Relaxed structures from a DFT study of gaseous NMe2; name: dimethylaminyl radical

They can include metastable forms and fragments. An ion may have rearranged or come apart. Learned potentials proposed many of the starting structures.

The neutral form of the molecule with SMILES C[N]C (2 C, 6 H and 1 N atoms, doublet), relaxed in ωB97X-D3(BJ):
9
pbc="F F F"
C 1.18 -0.025 0.137
N -0.056 -0.189 0.85
C -1.188 -0.002 -0.014
H 1.246 0.979 -0.31
H 2.03 -0.171 0.805
H 1.253 -0.743 -0.695
H -1.17 -0.721 -0.848
H -1.177 1.002 -0.466
H -2.119 -0.129 0.541

The cation of the molecule with SMILES C[N]C (2 C, 6 H and 1 N atoms, charge +1, triplet), relaxed in ωB97X-D3(BJ):
9
pbc="F F F"
C 1.343 -0.019 0.096
N -0.022 -0.082 0.383
C -1.345 0.011 -0.055
H 1.588 0.993 -0.26
H 1.913 -0.236 1.007
H 1.581 -0.768 -0.675
H -1.513 -0.735 -0.847
H -1.526 1.027 -0.436
H -2.019 -0.191 0.787

The anion of the molecule with SMILES C[N]C (2 C, 6 H and 1 N atoms, charge -1, singlet), relaxed in ωB97X-D3(BJ):
9
pbc="F F F"
C -1.135 -0.135 0.125
N -0.171 0.015 -0.899
C 1.103 0.137 -0.295
H -0.974 -1.033 0.794
H -1.179 0.727 0.857
H -2.151 -0.238 -0.289
H 1.405 -0.745 0.345
H 1.204 1.015 0.412
H 1.897 0.256 -1.049
